Relaxed structures from a DFT study of these cases:
- a Ga vacancy with added 2 H near the interface of amorphous SiO2 on amorphous InGaZnO4 (model 2)
- a Ga vacancy near the interface of amorphous SiO2 on amorphous InGaZnO4 (model 2)

They can include metastable forms and reference structures, such as a clean host or a free molecule. Learned potentials proposed many of the starting structures, and made any amorphous part.

A periodic cell (Ga19H2In20O150Si35Zn20, net moment 1 μB), relaxed in r2SCAN:
246
Lattice="11 0 0 0 11 0 0 0 26.7144" pbc="T T T"
In 8.381 5.782 0.095
In 10.979 9.044 0.083
O 3.503 9.068 0.146
Zn 9.018 1.17 0.243
O 6.978 1.452 0.155
O 7.237 3.955 0.542
Zn 10.72 3.526 0.639
O 6.691 6.914 0.743
O 6.792 9.492 0.919
Zn 5.891 0.184 0.999
O 9.733 10.559 1.013
Ga 2.529 10.532 1.112
Zn 2.647 7.577 1.25
O 9.717 7.828 1.314
O 3.935 6.253 1.704
O 4.216 0.054 1.796
O 9.522 2.417 1.794
Zn 2.353 2.561 1.759
O 1.433 9.184 1.825
O 1.008 4.077 2.05
O 9.056 5.338 2.103
O 1.611 0.861 2.164
In 8.476 9.249 2.291
Zn 10.681 6.574 2.376
Zn 10.545 0.744 2.465
In 7.879 3.444 2.598
In 5.703 6.67 2.594
O 3.537 3.346 2.991
O 1.465 6.845 2.96
In 2.814 5.255 3.209
O 6.578 2.014 3.363
O 7.446 7.652 3.462
Ga 4.54 10.274 3.467
O 6.724 5.077 3.648
O 8.915 10.84 3.57
Ga 1.606 8.601 3.656
O 3.513 8.767 3.727
In 0.039 3.629 3.835
Ga 8.465 5.988 3.849
O 6.338 10.205 3.772
Zn 4.801 2.405 4.062
Zn 1.892 0.837 4.272
O 0.142 1.651 4.258
Ga 7.334 0.693 4.449
O 9.114 4.07 4.42
O 4.411 6.268 4.428
O 10.04 6.749 4.429
O 3.826 0.637 4.485
O 0.889 10.028 4.63
O 1.524 4.644 5.117
Zn 6.843 8.695 5.115
Zn 10.068 0.142 5.184
Ga 5.704 5.162 5.333
Ga 3.688 7.726 5.47
O 1.762 7.795 5.564
O 8.601 1.362 5.69
O 4.54 3.66 5.663
O 4.997 9.02 6.002
In 0.197 6.337 6.137
O 6.63 6.753 6.111
O 8.232 9.607 6.125
O 6.115 1.041 6.183
Ga 2.737 3.626 6.199
O 2.366 1.805 6.298
O 7.004 4.241 6.412
In 4.263 0.103 6.509
In 9 3.255 6.466
Ga 1.058 9.49 6.476
O 3.944 6.668 7.036
O 10.979 10.99 6.956
O 9.507 5.303 7.093
Zn 6.016 2.764 7.248
Zn 7.747 0.408 7.293
Ga 7.718 5.815 7.305
O 2.652 9.92 7.288
O 10.808 8.344 7.439
Ga 0.924 1.476 7.455
O 10.862 2.986 7.46
Zn 5.556 7.728 7.49
Ga 8.992 8.861 7.583
O 2.693 4.169 7.957
O 7.894 2.276 8.181
O 1.018 6.143 8.158
Ga 2.92 6.024 8.39
O 8.198 7.397 8.366
O 4.697 0.351 8.563
Zn 0.228 4.408 8.753
O 8.266 10.125 8.8
O 5.205 3.125 9.035
O 7.114 5.267 9.034
O 1.748 1.439 9.123
In 3.576 9.644 9.146
Ga 0.587 7.795 9.21
O 5.35 8.491 9.169
Zn 3.161 2.836 9.274
O 2.515 7.742 9.563
Ga 8.608 2.702 9.812
O 4.112 5.753 9.837
Ga 8.684 6.123 9.808
Ga 5.624 4.71 9.938
O 0.38 9.531 10.038
Zn 9.732 10.563 10.027
O 9.944 1.47 10.116
In 5.54 1.313 10.188
O 9.364 4.377 10.203
O 10.313 6.996 10.259
In 7.003 8.907 10.304
Ga 0.645 2.025 10.482
O 0.955 3.827 10.535
O 7.365 2.1 11.096
O 3.79 2.159 11.084
Ga 3.707 7.085 11.108
O 3.376 10.425 11.065
O 7.85 7.091 11.169
H 3.299 1.338 11.276
O 6.045 10.58 11.308
O 8.685 9.709 11.546
In 1.458 10.061 11.711
O 5.87 4.726 11.77
Zn 10.743 4.739 11.767
O 5.276 7.847 11.935
O 0.98 1.11 12.039
In 9.633 7.913 12.22
O 2.827 5.906 12.333
O 2.681 8.21 12.322
H 3.275 3.071 12.438
In 7.552 0.323 12.523
Zn 6.965 3.382 12.634
In 6.713 6.39 12.786
In 4.411 9.651 12.767
O 10.724 6.275 12.878
O 2.828 3.329 13.281
Zn 1.397 7.012 13.254
O 0.31 9.042 13.302
O 6.237 1.873 13.526
O 8.093 4.73 13.519
O 10.406 3.504 13.557
O 9.038 0.697 13.805
In 1.003 2.164 13.778
O 8.174 7.587 13.83
O 2.479 10.452 13.758
In 3.549 5.066 14.123
O 5.694 10.504 14.156
O 5.341 6.189 14.424
Si 9.232 4.117 14.531
Si 1.177 9.838 14.473
Si 5.665 1.012 14.776
O 0.228 0.067 14.981
O 2.223 6.426 15.095
Si 9.58 10.986 15.12
O 4.186 1.495 15.242
O 9.007 9.502 15.327
O 8.387 3.022 15.396
Si 8.195 8.119 15.355
O 1.71 2.616 15.584
O 4.055 8.209 15.583
O 9.883 5.038 15.726
Si 5.34 7.225 15.705
O 1.471 8.863 15.716
O 6.627 8.162 15.798
Si 2.559 7.715 16.035
O 6.651 1.17 16.064
Si 3.203 2.453 16.079
O 3.961 3.991 16.093
O 9.246 0.792 16.472
Si 8.055 1.877 16.476
O 8.894 7.248 16.504
O 5.147 6.229 16.967
Si 9.426 5.84 17.063
Si 4.697 4.739 17.396
O 3.115 1.981 17.605
O 2.584 7.508 17.62
O 5.955 3.877 17.849
O 8.259 5.08 17.892
O 8.045 2.443 17.988
O 10.582 6.165 18.151
O 0.737 0.785 18.377
Si 7.438 3.837 18.51
O 3.659 4.812 18.608
Si 2.005 1.778 18.751
O 1.382 3.182 19.249
Si 2.6 7.91 19.187
O 9.87 9.777 19.25
Si 10.86 0.053 19.546
O 3.024 9.444 19.453
Si 10.874 6.55 19.708
O 1.147 7.537 19.763
O 2.908 1.08 19.904
O 3.666 7.019 19.993
O 7.399 3.862 20.123
Si 3.819 5.426 20.111
O 9.941 1.139 20.345
O 9.706 7.428 20.43
O 0.147 5.155 20.508
Si 2.58 10.614 20.496
Si 9.303 8.991 20.603
O 0.982 10.512 20.596
Si 1.27 3.986 20.652
O 5.281 5.215 20.687
O 2.681 4.713 20.998
O 7.712 9.05 20.971
Si 6.51 4.436 21.359
Si 9.409 0.594 21.788
O 1.004 2.867 21.789
O 9.844 9.984 21.828
O 7.787 0.542 21.885
O 3.214 10.527 21.951
O 5.874 3.244 22.245
O 7.344 5.468 22.248
Si 7.251 10.02 22.223
O 5.659 9.887 22.316
O 10.048 1.525 22.937
Si 4.407 10.622 23.015
Si 0.47 2.274 23.187
O 4.887 1.111 23.403
O 9.614 4.992 23.413
O 8.802 7.409 23.372
Si 8.252 5.881 23.523
Si 5.312 2.644 23.62
O 7.853 9.745 23.712
O 1.384 1.226 24.041
O 3.954 3.376 24.187
O 0.474 3.493 24.231
O 0.929 6.02 24.297
Si 8.866 8.668 24.392
O 3.87 9.912 24.353
Si 10.771 4.903 24.513
O 6.464 2.839 24.756
O 3.209 7.357 24.818
O 7.542 5.64 24.924
O 10.305 9.166 24.852
Si 2.047 6.386 25.409
Si 3.987 8.675 25.376
O 5.573 8.353 25.462
Si 1.2 1.283 25.669
Si 3.46 3.533 25.721
O 8.149 8.189 25.797
O 2.748 4.969 25.922
O 10.222 4.913 26.061
O 10.781 1.851 26.205
O 2.378 2.374 26.262
O 1.519 10.821 26.274
Si 6.366 2.915 26.378
O 1.291 7.158 26.612
Si 6.728 8.265 26.558
O 4.76 3.187 26.672

A periodic cell (Ga19H2In20O150Si35Zn20, net moment 1 μB), relaxed in r2SCAN:
246
Lattice="11 0 0 0 11 0 0 0 26.7144" pbc="T T T"
O 6.969 1.425 0.147
In 8.357 5.738 0.067
In 10.984 9.051 0.11
Zn 9.008 1.172 0.24
O 3.512 9.079 0.159
O 7.236 3.92 0.523
Zn 10.715 3.529 0.637
O 6.694 6.888 0.741
O 6.81 9.469 0.925
Zn 5.888 0.145 0.977
O 9.721 10.575 1.049
Ga 2.54 10.543 1.13
Zn 2.652 7.586 1.258
O 9.742 7.861 1.363
Zn 2.352 2.582 1.739
O 3.944 6.262 1.698
O 4.229 0.06 1.808
O 9.518 2.415 1.783
O 1.436 9.204 1.84
O 1 4.088 2.044
O 9.053 5.337 2.083
O 1.633 0.878 2.193
In 8.478 9.25 2.321
Zn 10.695 6.554 2.364
Zn 10.576 0.777 2.454
In 7.884 3.44 2.593
In 5.712 6.667 2.594
O 3.539 3.356 2.971
O 1.479 6.857 2.951
In 2.829 5.269 3.212
O 6.596 2.014 3.382
O 7.459 7.648 3.468
Ga 4.561 10.279 3.476
O 6.734 5.073 3.638
O 8.945 10.869 3.598
Ga 1.593 8.61 3.665
O 3.502 8.796 3.739
In 0.059 3.654 3.846
Ga 8.476 5.981 3.84
O 6.368 10.194 3.754
Zn 4.809 2.424 4.04
Zn 1.915 0.883 4.308
O 0.14 1.666 4.256
O 9.118 4.053 4.41
O 4.428 6.286 4.416
O 10.062 6.718 4.416
O 3.863 0.644 4.503
Ga 7.321 0.688 4.476
O 0.847 10.047 4.637
O 1.545 4.668 5.097
Zn 6.862 8.676 5.131
Zn 10.098 0.123 5.178
Ga 5.713 5.157 5.327
Ga 3.701 7.748 5.46
O 4.544 3.671 5.625
O 1.764 7.822 5.551
O 8.651 1.319 5.712
O 5.026 9.031 5.995
In 0.201 6.349 6.148
O 6.63 6.738 6.108
O 8.271 9.591 6.104
O 6.193 1.03 6.166
Ga 2.755 3.649 6.186
O 2.358 1.831 6.253
O 7.015 4.22 6.393
In 4.31 0.106 6.521
In 9.03 3.271 6.463
Ga 1.071 9.506 6.488
O 0 0.04 6.934
O 3.944 6.696 7.012
O 9.503 5.317 7.081
Zn 6.064 2.747 7.294
Ga 7.705 5.794 7.316
O 2.668 9.948 7.271
Zn 7.77 0.399 7.354
O 10.9 3.043 7.429
O 10.818 8.367 7.424
Ga 0.949 1.529 7.461
Zn 5.568 7.718 7.5
Ga 8.992 8.843 7.587
O 2.715 4.218 7.922
O 7.945 2.293 8.138
O 1.005 6.151 8.156
Ga 2.92 6.067 8.375
O 8.177 7.388 8.352
O 4.795 0.305 8.539
Zn 0.157 4.447 8.793
O 8.305 10.12 8.795
O 5.211 3.069 8.999
O 7.106 5.241 9.035
O 1.784 1.516 9.112
In 3.599 9.643 9.138
Ga 0.599 7.83 9.209
O 5.363 8.472 9.178
Zn 3.11 3.01 9.345
O 2.526 7.751 9.506
Ga 8.566 2.685 9.828
O 4.125 5.763 9.809
Ga 8.663 6.127 9.816
Ga 5.599 4.64 9.94
O 0.442 9.575 10.005
Zn 9.773 10.581 10.046
O 9.963 1.501 10.05
O 9.373 4.373 10.184
O 10.289 7.048 10.217
In 7.008 8.916 10.324
In 5.237 1.252 10.357
Ga 0.668 2.037 10.495
O 0.973 3.859 10.558
O 3.49 10.582 10.994
O 7.312 2.085 11.077
O 3.855 2.62 11.081
Ga 3.734 7.104 11.102
O 7.867 7.106 11.174
O 6.061 10.564 11.336
O 8.703 9.727 11.527
O 5.923 4.743 11.744
H 2.605 4.927 11.737
In 1.567 10.121 11.671
Zn 10.667 4.657 11.828
O 5.301 7.829 11.942
O 0.877 1.094 12.039
H 3.449 2.773 12.006
O 2.878 5.735 12.208
In 9.664 7.941 12.212
O 2.714 8.277 12.224
In 7.567 0.353 12.496
Zn 6.922 3.361 12.63
O 10.808 6.293 12.78
In 6.728 6.377 12.787
In 4.398 9.649 12.75
Zn 1.479 7.053 13.171
O 0.32 9.059 13.227
O 2.816 3.247 13.289
O 6.196 1.85 13.522
O 8.101 4.691 13.508
O 10.415 3.491 13.561
O 2.459 10.493 13.737
O 9.008 0.703 13.825
In 1.086 2.169 13.77
O 8.229 7.529 13.82
In 3.53 4.924 14.117
O 5.672 10.47 14.164
O 5.298 6.118 14.384
Si 1.159 9.836 14.422
Si 9.227 4.08 14.534
Si 5.648 0.975 14.779
O 0.2 0.022 14.985
O 2.252 6.407 14.993
Si 9.562 10.966 15.119
O 4.177 1.44 15.278
Si 8.198 8.082 15.339
O 8.965 9.486 15.304
O 8.388 2.996 15.409
O 4.062 8.177 15.554
O 1.471 8.824 15.637
O 1.668 2.488 15.664
O 9.872 5.027 15.715
Si 5.319 7.158 15.662
O 6.621 8.074 15.742
Si 2.557 7.683 15.967
O 6.647 1.145 16.058
Si 3.183 2.385 16.111
O 3.926 3.93 16.123
O 9.235 0.755 16.485
Si 8.048 1.844 16.48
O 8.9 7.242 16.511
O 5.12 6.177 16.937
Si 9.411 5.821 17.056
Si 4.677 4.695 17.394
O 2.551 7.471 17.559
O 3.138 1.936 17.651
O 5.94 3.843 17.851
O 8.236 5.06 17.871
O 8.037 2.418 17.992
O 10.561 6.126 18.157
O 0.737 0.766 18.401
Si 7.426 3.815 18.499
O 3.654 4.783 18.619
Si 2.01 1.751 18.778
Si 2.585 7.888 19.123
O 1.393 3.162 19.268
O 9.85 9.764 19.268
O 2.996 9.428 19.394
Si 10.857 0.029 19.559
Si 10.868 6.528 19.702
O 1.142 7.513 19.726
O 3.66 7.018 19.941
O 2.888 1.049 19.951
O 7.387 3.857 20.113
Si 3.816 5.429 20.103
O 9.951 1.119 20.37
O 9.712 7.411 20.443
O 0.147 5.141 20.515
Si 2.569 10.56 20.486
Si 9.303 8.971 20.621
O 0.972 10.456 20.602
Si 1.278 3.981 20.659
O 5.277 5.239 20.695
O 2.681 4.725 21.006
O 7.715 9.027 21
Si 6.508 4.446 21.346
Si 9.419 0.575 21.81
O 1.014 2.868 21.806
O 7.796 0.525 21.918
O 9.843 9.962 21.853
O 3.214 10.421 21.936
O 5.869 3.262 22.244
O 7.365 5.473 22.224
Si 7.26 10.002 22.248
O 5.67 9.874 22.345
O 10.06 1.512 22.956
Si 4.394 10.602 23.001
Si 0.479 2.268 23.196
O 4.831 1.117 23.336
O 9.623 4.972 23.41
O 8.835 7.391 23.389
Si 8.263 5.867 23.507
Si 5.288 2.635 23.596
O 7.855 9.719 23.741
O 1.393 1.22 24.052
O 3.942 3.375 24.185
O 0.487 3.486 24.247
O 0.932 6.021 24.306
Si 8.88 8.65 24.41
O 3.881 9.927 24.37
Si 10.778 4.897 24.511
O 6.439 2.791 24.742
O 3.21 7.367 24.832
O 7.528 5.612 24.895
O 10.306 9.174 24.884
Si 2.048 6.392 25.418
Si 3.994 8.684 25.387
O 5.58 8.352 25.475
Si 1.199 1.282 25.676
Si 3.456 3.535 25.718
O 8.164 8.144 25.81
O 2.752 4.973 25.928
O 10.219 4.912 26.058
O 10.775 1.844 26.211
O 2.37 2.381 26.271
O 1.517 10.828 26.3
Si 6.354 2.884 26.363
O 1.292 7.162 26.623
Si 6.74 8.243 26.563
O 4.754 3.177 26.667

A periodic cell (Ga19H2In20O150Si35Zn20, charge +2, net moment 1 μB), relaxed in r2SCAN:
246
Lattice="11 0 0 0 11 0 0 0 26.7144" pbc="T T T"
In 8.357 5.745 0.056
In 0.015 9.032 0.09
O 3.511 9.074 0.145
Zn 9.008 1.201 0.237
O 6.975 1.446 0.18
Zn 10.72 3.531 0.615
O 7.225 3.94 0.558
O 6.694 6.894 0.75
Zn 5.861 0.145 0.926
O 6.783 9.469 0.922
Ga 2.544 10.526 1.113
O 9.726 10.592 1.067
Zn 2.67 7.571 1.232
O 9.751 7.87 1.346
Zn 2.338 2.561 1.703
O 3.938 6.231 1.696
O 4.225 0.055 1.811
O 9.543 2.417 1.814
O 1.451 9.185 1.832
O 1.007 4.083 2.026
O 9.065 5.351 2.086
O 1.61 0.858 2.188
Zn 10.7 6.555 2.346
In 8.442 9.207 2.293
Zn 10.563 0.735 2.49
In 7.888 3.442 2.59
In 5.705 6.639 2.587
O 3.465 3.305 3.019
O 1.472 6.84 2.958
In 2.81 5.245 3.186
O 6.588 2.039 3.416
O 7.443 7.639 3.469
Ga 4.582 10.259 3.468
O 9.013 10.822 3.529
Ga 1.629 8.593 3.647
O 6.749 5.066 3.651
O 3.543 8.758 3.725
In 0.057 3.598 3.801
Ga 8.484 5.987 3.832
O 6.398 10.207 3.782
Zn 4.784 2.403 4.029
O 0.124 1.607 4.24
Zn 1.918 0.839 4.303
O 9.141 4.055 4.408
O 4.428 6.238 4.421
O 10.05 6.738 4.434
O 3.873 0.612 4.512
Ga 7.28 0.716 4.505
O 0.896 10.011 4.638
O 1.522 4.637 5.105
Zn 6.889 8.662 5.135
Zn 10.046 10.993 5.207
Ga 5.728 5.138 5.33
Ga 3.723 7.703 5.454
O 4.573 3.629 5.648
O 1.798 7.784 5.552
O 8.635 1.295 5.667
O 5.045 8.999 5.98
O 8.384 9.554 6.039
In 0.252 6.332 6.1
O 6.647 6.722 6.132
O 2.318 1.808 6.235
Ga 2.758 3.621 6.158
O 6.179 0.976 6.253
In 9.012 3.233 6.406
O 7.042 4.218 6.411
In 4.317 0.046 6.521
Ga 1.1 9.461 6.474
O 10.986 10.964 6.943
O 3.959 6.658 7.035
O 9.552 5.291 7.12
Zn 7.837 0.41 7.337
Zn 6.076 2.74 7.269
Ga 7.737 5.785 7.327
O 2.689 9.899 7.275
Ga 0.893 1.486 7.408
O 10.838 2.98 7.449
O 10.87 8.314 7.446
Zn 5.559 7.706 7.503
Ga 9.053 8.829 7.564
O 2.785 4.083 7.935
O 7.983 2.279 8.151
O 1.062 6.094 8.171
O 8.212 7.393 8.348
Ga 2.959 5.929 8.371
O 4.462 0.586 8.596
Zn 10.944 4.535 8.608
O 8.348 10.119 8.758
Zn 3.341 2.52 8.989
O 5.328 3.103 9.041
O 1.7 1.436 9.077
O 7.183 5.234 9.076
O 5.423 8.713 9.051
Ga 0.645 7.791 9.224
In 3.555 9.682 9.165
O 2.552 7.745 9.572
Ga 8.617 2.712 9.808
O 4.172 5.78 9.805
Ga 8.7 6.178 9.819
Ga 5.644 4.685 9.96
O 0.453 9.554 10.022
Zn 9.799 10.571 10.003
O 9.493 4.384 10.145
O 9.969 1.504 10.161
In 5.473 1.328 10.32
O 10.331 7.032 10.257
In 7.013 8.938 10.316
Ga 0.696 1.97 10.485
O 0.98 3.814 10.814
O 3.805 2.414 11.009
O 7.386 2.154 11.103
H 1.877 3.997 11.146
Ga 3.696 7.066 11.105
O 3.439 10.404 11.097
O 7.866 7.129 11.176
O 6.101 10.614 11.326
O 8.723 9.75 11.513
H 3.284 1.937 11.668
In 1.513 10.038 11.73
O 5.891 4.764 11.781
Zn 10.536 4.735 11.905
O 5.281 7.867 11.866
O 1.03 1.085 12.04
In 9.637 7.967 12.249
O 2.813 5.846 12.294
O 2.684 8.164 12.353
In 7.643 0.378 12.499
Zn 6.911 3.405 12.679
In 6.701 6.434 12.796
In 4.434 9.624 12.807
O 10.694 6.315 12.907
Zn 1.396 6.977 13.275
O 0.309 9.074 13.307
O 2.64 3.332 13.435
O 6.284 1.829 13.522
O 8.067 4.776 13.527
O 10.306 3.506 13.573
O 9.157 0.729 13.775
In 0.796 2.074 13.8
O 8.156 7.647 13.822
O 2.507 10.413 13.771
In 3.52 5.066 14.138
O 5.715 10.468 14.176
O 5.302 6.229 14.405
Si 1.195 9.828 14.49
Si 9.157 4.143 14.576
Si 5.694 0.976 14.781
O 0.268 0.092 15.001
Si 9.602 0.01 15.129
O 2.211 6.441 15.096
O 4.216 1.493 15.21
O 8.989 9.546 15.326
O 1.779 2.727 15.435
O 8.294 3.042 15.398
Si 8.183 8.15 15.363
O 4.039 8.221 15.61
Si 5.325 7.237 15.718
O 1.449 8.861 15.739
O 9.853 5.033 15.754
O 6.618 8.167 15.805
Si 3.243 2.466 16.032
O 6.665 1.131 16.077
O 4 3.983 16.093
Si 2.545 7.716 16.063
O 9.277 0.855 16.451
Si 8.039 1.889 16.499
O 8.909 7.271 16.485
O 5.153 6.221 16.963
Si 9.407 5.865 17.087
Si 4.708 4.738 17.412
O 2.994 1.95 17.514
O 2.565 7.491 17.641
O 5.955 3.866 17.87
O 8.227 5.11 17.896
O 8.055 2.461 18.001
O 10.564 6.177 18.169
O 0.677 0.772 18.373
Si 7.439 3.853 18.532
O 3.648 4.801 18.601
Si 1.951 1.76 18.727
O 1.354 3.169 19.235
Si 2.586 7.896 19.213
O 9.846 9.756 19.275
O 3.014 9.428 19.472
Si 10.828 0.04 19.564
Si 10.861 6.542 19.733
O 2.897 1.066 19.842
O 1.133 7.53 19.789
O 3.651 6.997 20.006
O 7.416 3.873 20.14
Si 3.805 5.405 20.114
O 9.908 1.124 20.364
O 0.134 5.137 20.514
O 9.692 7.41 20.464
Si 2.569 10.619 20.487
Si 1.253 3.965 20.645
Si 9.287 8.973 20.631
O 0.971 10.523 20.602
O 5.27 5.189 20.68
O 2.669 4.681 20.993
O 7.697 9.028 21
Si 6.512 4.449 21.365
Si 9.389 0.579 21.81
O 0.99 2.843 21.783
O 7.767 0.525 21.919
O 9.83 9.969 21.855
O 3.201 10.579 21.946
O 7.336 5.51 22.235
Si 7.226 10.003 22.239
O 5.898 3.256 22.269
O 5.634 9.875 22.323
O 10.035 1.511 22.957
Si 4.392 10.631 23.011
Si 0.459 2.259 23.183
O 4.894 1.109 23.421
O 9.597 4.971 23.408
O 8.852 7.402 23.408
Si 8.251 5.886 23.511
Si 5.318 2.642 23.624
O 7.814 9.716 23.737
O 1.375 1.214 24.048
O 3.956 3.373 24.196
O 0.472 3.48 24.233
O 0.914 6.017 24.301
O 3.852 9.912 24.35
Si 8.855 8.672 24.411
Si 10.761 4.889 24.497
O 6.46 2.831 24.776
O 3.199 7.351 24.83
O 7.514 5.637 24.902
O 10.268 9.236 24.904
Si 2.036 6.376 25.408
Si 3.982 8.674 25.364
O 5.567 8.344 25.463
Si 1.187 1.272 25.666
Si 3.453 3.528 25.72
O 8.155 8.161 25.82
O 2.732 4.958 25.932
O 10.209 4.906 26.051
O 10.768 1.84 26.216
O 2.366 2.364 26.274
O 1.5 10.816 26.3
Si 6.348 2.903 26.389
O 1.286 7.152 26.621
Si 6.722 8.24 26.553
O 4.743 3.174 26.691

A periodic cell (Ga19H2In20O150Si35Zn20, charge +1), relaxed in r2SCAN:
246
Lattice="11 0 0 0 11 0 0 0 26.7144" pbc="T T T"
In 8.357 5.728 0.053
In 0.002 9.039 0.1
Zn 9.018 1.169 0.23
O 6.981 1.425 0.154
O 3.522 9.059 0.164
O 7.238 3.919 0.538
Zn 10.721 3.522 0.632
O 6.701 6.882 0.747
O 6.811 9.463 0.923
Zn 5.885 0.139 0.953
Ga 2.552 10.525 1.124
O 9.74 10.574 1.058
Zn 2.659 7.571 1.255
O 9.753 7.868 1.365
Zn 2.349 2.559 1.726
O 3.939 6.236 1.701
O 4.235 0.051 1.807
O 9.528 2.405 1.794
O 1.447 9.189 1.838
O 1.008 4.068 2.048
O 9.064 5.338 2.079
O 1.632 0.856 2.206
In 8.467 9.23 2.317
Zn 10.696 6.55 2.36
Zn 10.553 0.748 2.477
In 7.883 3.429 2.589
In 5.71 6.646 2.588
O 1.48 6.844 2.945
O 3.518 3.32 2.991
In 2.817 5.242 3.204
O 6.589 2.009 3.388
O 7.454 7.633 3.468
Ga 4.567 10.257 3.468
O 6.737 5.06 3.638
O 8.96 10.845 3.58
Ga 1.608 8.597 3.662
O 3.52 8.764 3.732
In 0.052 3.624 3.84
Ga 8.479 5.97 3.834
O 6.373 10.185 3.774
Zn 4.799 2.394 4.048
O 0.125 1.626 4.239
Zn 1.911 0.863 4.323
O 9.117 4.04 4.404
O 4.422 6.25 4.419
O 10.062 6.711 4.415
O 3.856 0.612 4.506
Ga 7.319 0.688 4.474
O 0.873 10.026 4.64
O 1.536 4.647 5.099
Zn 6.869 8.658 5.131
Zn 10.069 0.067 5.202
Ga 5.716 5.141 5.323
Ga 3.701 7.709 5.461
O 1.77 7.793 5.551
O 8.633 1.308 5.703
O 4.55 3.64 5.651
O 5.027 8.994 5.993
In 0.205 6.325 6.139
O 6.635 6.729 6.108
O 8.3 9.575 6.09
O 6.169 1.02 6.183
O 2.319 1.821 6.223
Ga 2.747 3.634 6.191
O 7.013 4.217 6.399
In 4.323 0.046 6.513
In 9.005 3.243 6.454
Ga 1.08 9.472 6.485
O 10.992 10.992 6.937
O 3.939 6.66 7.026
O 9.511 5.287 7.065
Zn 7.765 0.396 7.343
Zn 6.016 2.764 7.266
Ga 7.726 5.793 7.305
O 2.672 9.921 7.278
Ga 0.929 1.49 7.445
O 10.863 2.989 7.436
O 10.825 8.342 7.437
Zn 5.562 7.686 7.498
Ga 9.002 8.834 7.589
O 2.714 4.176 7.94
O 7.898 2.274 8.162
O 1.003 6.121 8.153
Ga 2.912 6.035 8.396
O 8.209 7.368 8.355
O 4.745 0.309 8.544
Zn 0.165 4.411 8.761
O 8.27 10.1 8.789
O 5.195 3.116 9.033
O 7.13 5.235 9.029
O 1.765 1.439 9.093
Ga 0.595 7.796 9.213
O 5.366 8.479 9.154
In 3.587 9.614 9.151
Zn 3.11 2.919 9.338
O 2.506 7.728 9.529
Ga 8.603 2.693 9.809
O 4.121 5.756 9.83
Ga 8.686 6.106 9.817
Ga 5.627 4.701 9.936
O 0.38 9.535 10.033
O 9.94 1.452 10.065
Zn 9.716 10.543 10.052
In 5.509 1.308 10.195
O 9.41 4.362 10.159
O 10.303 7.011 10.251
In 6.979 8.874 10.346
Ga 0.639 1.991 10.457
O 0.992 3.789 10.499
O 3.394 10.48 11.029
O 7.357 2.092 11.079
O 3.772 2.177 11.079
Ga 3.712 7.026 11.172
O 7.856 7.063 11.177
H 3.274 1.357 11.262
O 6.038 10.575 11.299
O 8.671 9.688 11.554
In 1.477 10.066 11.7
O 5.887 4.715 11.757
Zn 10.829 4.684 11.786
O 5.296 7.84 11.938
O 0.953 1.094 12.023
In 9.638 7.899 12.23
O 2.703 8.293 12.234
O 2.827 5.844 12.339
In 7.52 0.309 12.542
H 3.257 3.046 12.47
Zn 6.968 3.37 12.634
O 10.816 6.279 12.799
In 6.717 6.365 12.804
In 4.403 9.656 12.76
Zn 1.482 7.065 13.167
O 2.821 3.261 13.328
O 0.357 8.983 13.312
O 6.21 1.877 13.516
O 10.438 3.505 13.546
O 8.119 4.711 13.492
O 2.475 10.482 13.747
O 9.032 0.702 13.783
In 1.004 2.113 13.794
O 8.212 7.536 13.831
In 3.504 5.043 14.13
O 5.707 10.507 14.134
O 5.328 6.156 14.414
Si 9.249 4.105 14.52
Si 1.193 9.837 14.474
Si 5.658 1.013 14.777
O 0.213 0.057 14.937
O 2.205 6.459 15.067
Si 9.566 10.98 15.097
O 4.183 1.471 15.263
Si 8.207 8.098 15.35
O 8.991 9.495 15.28
O 8.41 3.004 15.375
O 1.69 2.561 15.611
O 4.067 8.2 15.569
O 9.881 5.045 15.707
Si 5.338 7.197 15.692
O 1.503 8.902 15.738
O 6.635 8.124 15.769
O 6.662 1.167 16.048
Si 2.566 7.722 16.032
Si 3.191 2.427 16.096
O 3.932 3.976 16.096
O 9.248 0.774 16.456
Si 8.066 1.869 16.465
O 8.923 7.26 16.51
O 5.137 6.209 16.957
Si 9.427 5.835 17.058
Si 4.686 4.721 17.392
O 3.118 1.964 17.625
O 2.593 7.495 17.613
O 5.947 3.854 17.828
O 8.239 5.079 17.858
O 8.056 2.443 17.971
O 10.575 6.133 18.16
O 0.735 0.772 18.396
Si 7.431 3.832 18.489
O 3.66 4.799 18.614
Si 2.006 1.762 18.77
Si 2.598 7.899 19.181
O 1.383 3.168 19.262
O 9.864 9.765 19.269
O 3.017 9.434 19.45
Si 10.859 0.038 19.564
Si 10.873 6.534 19.711
O 1.142 7.527 19.749
O 2.903 1.065 19.929
O 3.658 7.011 19.994
O 7.395 3.859 20.101
Si 3.82 5.42 20.114
O 9.94 1.122 20.37
O 9.707 7.411 20.441
O 0.154 5.146 20.522
Si 2.576 10.592 20.506
Si 9.304 8.973 20.619
O 0.978 10.492 20.614
Si 1.276 3.977 20.66
O 5.284 5.219 20.691
O 2.689 4.701 21.008
O 7.715 9.029 20.995
Si 6.519 4.439 21.342
Si 9.415 0.573 21.812
O 1.01 2.861 21.803
O 7.793 0.521 21.926
O 9.844 9.96 21.853
O 3.209 10.486 21.963
O 5.891 3.254 22.249
O 7.374 5.473 22.216
Si 7.254 9.998 22.244
O 5.662 9.87 22.341
O 10.061 1.504 22.961
Si 4.405 10.611 23.017
Si 0.48 2.259 23.194
O 4.871 1.111 23.38
O 9.623 4.958 23.412
O 8.853 7.383 23.395
Si 8.268 5.862 23.501
Si 5.312 2.637 23.605
O 7.845 9.704 23.739
O 1.397 1.212 24.054
O 3.959 3.372 24.19
O 0.491 3.474 24.252
O 0.932 6.011 24.307
Si 8.879 8.646 24.407
O 3.885 9.921 24.379
Si 10.781 4.885 24.509
O 6.46 2.808 24.754
O 3.212 7.356 24.834
O 7.526 5.611 24.889
O 10.3 9.188 24.889
Si 2.051 6.38 25.416
Si 4 8.671 25.384
O 5.585 8.338 25.475
Si 1.206 1.274 25.674
Si 3.465 3.528 25.72
O 8.172 8.137 25.814
O 2.753 4.963 25.933
O 10.222 4.902 26.06
O 10.784 1.834 26.22
O 2.378 2.37 26.279
O 1.524 10.82 26.304
Si 6.36 2.884 26.37
O 1.296 7.153 26.624
Si 6.745 8.233 26.561
O 4.759 3.167 26.677
